Relaxed structures: HfZrSeO5

A uniaxial stress strained HfZrSeO5 along [010]. Positive strain is tensile. Indices refer to the conventional cell of the ordered crystal (Pm). The atoms and the rest of the lattice relaxed, so that the only stress is the imposed one.

HfZrSeO5 (Pm), relaxed in HSE06+D3 (VASP):
{"group": "Pm", "cell": {"a": 4.043, "b": 3.275, "c": 8.127, "beta": 94.88}, "sites": [["Hf", "1a", 0.9864, 0, 0.9827], ["O", "1a", 0.3279, 0, 0.4031], ["O", "1a", 0.5062, 0, 0.0851], ["O", "1b", 0.0138, 0.5, 0.1569], ["O", "1b", 0.1455, 0.5, 0.8403], ["O", "1b", 0.781, 0.5, 0.8392], ["Se", "1a", 0.9055, 0, 0.4717], ["Zr", "1b", 0.5342, 0.5, 0.267]]}

HfZrSeO5 (Pm), -0.5% uniaxial strain along [010], relaxed in HSE06+D3 (VASP):
{"group": "Pm", "cell": {"a": 4.048, "b": 3.258, "c": 8.162, "beta": 95.48}, "sites": [["Hf", "1a", 0.9831, 0, 0.9833], ["O", "1a", 0.3333, 0, 0.4028], ["O", "1a", 0.5049, 0, 0.0851], ["O", "1b", 0.014, 0.5, 0.157], ["O", "1b", 0.1399, 0.5, 0.841], ["O", "1b", 0.7755, 0.5, 0.839], ["Se", "1a", 0.9129, 0, 0.4712], ["Zr", "1b", 0.5369, 0.5, 0.2667]]}

HfZrSeO5 (Pm), -0.5% uniaxial strain along [010], relaxed in rev-vdW-DF2 (VASP):
{"group": "Pm", "cell": {"a": 4.072, "b": 3.275, "c": 8.081, "beta": 95.71}, "sites": [["Hf", "1a", 0.9823, 0, 0.9811], ["O", "1a", 0.3396, 0, 0.4079], ["O", "1a", 0.5044, 0, 0.0828], ["O", "1b", 0.0145, 0.5, 0.1581], ["O", "1b", 0.1422, 0.5, 0.8355], ["O", "1b", 0.7697, 0.5, 0.8328], ["Se", "1a", 0.9097, 0, 0.4791], ["Zr", "1b", 0.5381, 0.5, 0.2687]]}

HfZrSeO5 (Pm), -0.5% uniaxial strain along [010], relaxed in r2SCAN+D3(BJ) (VASP):
{"group": "Pm", "cell": {"a": 4.055, "b": 3.267, "c": 8.017, "beta": 95.5}, "sites": [["Hf", "1a", 0.9835, 0, 0.9802], ["O", "1a", 0.3327, 0, 0.4082], ["O", "1a", 0.5051, 0, 0.083], ["O", "1b", 0.0145, 0.5, 0.1575], ["O", "1b", 0.1434, 0.5, 0.8354], ["O", "1b", 0.7727, 0.5, 0.8332], ["Se", "1a", 0.9111, 0, 0.4791], ["Zr", "1b", 0.5374, 0.5, 0.2695]]}

HfZrSeO5 (Pm), -1% uniaxial strain along [010], relaxed in HSE06+D3 (VASP):
{"group": "Pm", "cell": {"a": 4.052, "b": 3.242, "c": 8.162, "beta": 94.88}, "sites": [["Hf", "1a", 0.9864, 0, 0.9834], ["O", "1a", 0.3275, 0, 0.4033], ["O", "1a", 0.506, 0, 0.085], ["O", "1b", 0.0139, 0.5, 0.1571], ["O", "1b", 0.1451, 0.5, 0.8401], ["O", "1b", 0.7812, 0.5, 0.8389], ["Se", "1a", 0.9062, 0, 0.4715], ["Zr", "1b", 0.5343, 0.5, 0.2668]]}

HfZrSeO5 (Pm), -1% uniaxial strain along [010], relaxed in rev-vdW-DF2 (VASP):
{"group": "Pm", "cell": {"a": 4.077, "b": 3.259, "c": 8.092, "beta": 95.45}, "sites": [["Hf", "1a", 0.9837, 0, 0.9814], ["O", "1a", 0.337, 0, 0.4081], ["O", "1a", 0.5049, 0, 0.0827], ["O", "1b", 0.0146, 0.5, 0.1582], ["O", "1b", 0.1442, 0.5, 0.835], ["O", "1b", 0.7721, 0.5, 0.8329], ["Se", "1a", 0.907, 0, 0.4791], ["Zr", "1b", 0.5371, 0.5, 0.2686]]}

HfZrSeO5 (Pm), -1% uniaxial strain along [010], relaxed in r2SCAN+D3(BJ) (VASP):
{"group": "Pm", "cell": {"a": 4.059, "b": 3.251, "c": 8.033, "beta": 95.39}, "sites": [["Hf", "1a", 0.9841, 0, 0.9805], ["O", "1a", 0.3316, 0, 0.4083], ["O", "1a", 0.5052, 0, 0.083], ["O", "1b", 0.0145, 0.5, 0.1576], ["O", "1b", 0.1441, 0.5, 0.8352], ["O", "1b", 0.7738, 0.5, 0.8331], ["Se", "1a", 0.9102, 0, 0.479], ["Zr", "1b", 0.537, 0.5, 0.2694]]}

HfZrSeO5 (Pm), -1.5% uniaxial strain along [010], relaxed in HSE06+D3 (VASP):
{"group": "Pm", "cell": {"a": 4.057, "b": 3.225, "c": 8.193, "beta": 95.31}, "sites": [["Hf", "1a", 0.984, 0, 0.9839], ["O", "1a", 0.3314, 0, 0.403], ["O", "1a", 0.505, 0, 0.085], ["O", "1b", 0.0141, 0.5, 0.1572], ["O", "1b", 0.1409, 0.5, 0.8406], ["O", "1b", 0.7772, 0.5, 0.8388], ["Se", "1a", 0.9116, 0, 0.471], ["Zr", "1b", 0.5364, 0.5, 0.2665]]}

HfZrSeO5 (Pm), -1.5% uniaxial strain along [010], relaxed in rev-vdW-DF2 (VASP):
{"group": "Pm", "cell": {"a": 4.081, "b": 3.242, "c": 8.11, "beta": 95.4}, "sites": [["Hf", "1a", 0.984, 0, 0.9817], ["O", "1a", 0.3364, 0, 0.4082], ["O", "1a", 0.5048, 0, 0.0826], ["O", "1b", 0.0146, 0.5, 0.1584], ["O", "1b", 0.1443, 0.5, 0.8349], ["O", "1b", 0.7725, 0.5, 0.8329], ["Se", "1a", 0.9068, 0, 0.4789], ["Zr", "1b", 0.537, 0.5, 0.2685]]}

HfZrSeO5 (Pm), -1.5% uniaxial strain along [010], relaxed in r2SCAN+D3(BJ) (VASP):
{"group": "Pm", "cell": {"a": 4.064, "b": 3.234, "c": 8.049, "beta": 95.34}, "sites": [["Hf", "1a", 0.9844, 0, 0.9808], ["O", "1a", 0.3309, 0, 0.4085], ["O", "1a", 0.5053, 0, 0.0829], ["O", "1b", 0.0146, 0.5, 0.1578], ["O", "1b", 0.1442, 0.5, 0.8349], ["O", "1b", 0.7743, 0.5, 0.833], ["Se", "1a", 0.9099, 0, 0.4789], ["Zr", "1b", 0.5369, 0.5, 0.2693]]}

HfZrSeO5 (Pm), -1.5% uniaxial strain along [010], other dimensions held, relaxed in HSE06+D3 (VASP):
{"group": "Pm", "cell": {"a": 4.043, "b": 3.225, "c": 8.136, "beta": 95.03}, "sites": [["Hf", "1a", 0.9855, 0, 0.9827], ["O", "1a", 0.3294, 0, 0.405], ["O", "1a", 0.5055, 0, 0.0847], ["O", "1b", 0.0141, 0.5, 0.1573], ["O", "1b", 0.1438, 0.5, 0.8384], ["O", "1b", 0.779, 0.5, 0.8371], ["Se", "1a", 0.9078, 0, 0.4734], ["Zr", "1b", 0.5354, 0.5, 0.2676]]}

HfZrSeO5 (Pm), -1.5% uniaxial strain along [010], other dimensions held, relaxed in rev-vdW-DF2 (VASP):
{"group": "Pm", "cell": {"a": 4.068, "b": 3.242, "c": 8.059, "beta": 95.47}, "sites": [["Hf", "1a", 0.9835, 0, 0.9806], ["O", "1a", 0.3376, 0, 0.4101], ["O", "1a", 0.5047, 0, 0.0823], ["O", "1b", 0.0147, 0.5, 0.1585], ["O", "1b", 0.1441, 0.5, 0.833], ["O", "1b", 0.771, 0.5, 0.8309], ["Se", "1a", 0.9073, 0, 0.4813], ["Zr", "1b", 0.5376, 0.5, 0.2695]]}

HfZrSeO5 (Pm), -1.5% uniaxial strain along [010], other dimensions held, relaxed in r2SCAN+D3(BJ) (VASP):
{"group": "Pm", "cell": {"a": 4.05, "b": 3.234, "c": 7.996, "beta": 95.23}, "sites": [["Hf", "1a", 0.9848, 0, 0.9798], ["O", "1a", 0.331, 0, 0.4104], ["O", "1a", 0.5055, 0, 0.0825], ["O", "1b", 0.0148, 0.5, 0.1579], ["O", "1b", 0.145, 0.5, 0.8327], ["O", "1b", 0.7739, 0.5, 0.8315], ["Se", "1a", 0.9085, 0, 0.4811], ["Zr", "1b", 0.537, 0.5, 0.2703]]}
